Relaxed crystal structures

Hf4Zr5N9 (I4/mmm), relaxed in r2SCAN:
{"group": "I4/mmm", "cell": {"a": 9.683, "c": 4.555}, "sites": [["Zr", "2a", 0, 0, 0], ["Zr", "8i", 0.3383, 0, 0], ["Hf", "8h", 0.3327, 0.3327, 0], ["N", "2b", 0, 0, 0.5], ["N", "8h", 0.169, 0.169, 0], ["N", "8j", 0.1764, 0.5, 0]]}

Hf2Zr3N5 (R3m), relaxed in r2SCAN:
{"group": "R3m", "cell": {"a": 3.199, "c": 40.324}, "sites": [["Hf", "3a", 0, 0, 0], ["Hf", "3a", 0, 0, 0.1332], ["Zr", "3a", 0, 0, 0.4002], ["Zr", "3a", 0, 0, 0.8663], ["Zr", "3a", 0, 0, 0.5999], ["N", "3a", 0, 0, 0.6977], ["N", "3a", 0, 0, 0.7692], ["N", "3a", 0, 0, 0.4987], ["N", "3a", 0, 0, 0.2319], ["N", "3a", 0, 0, 0.3026]]}
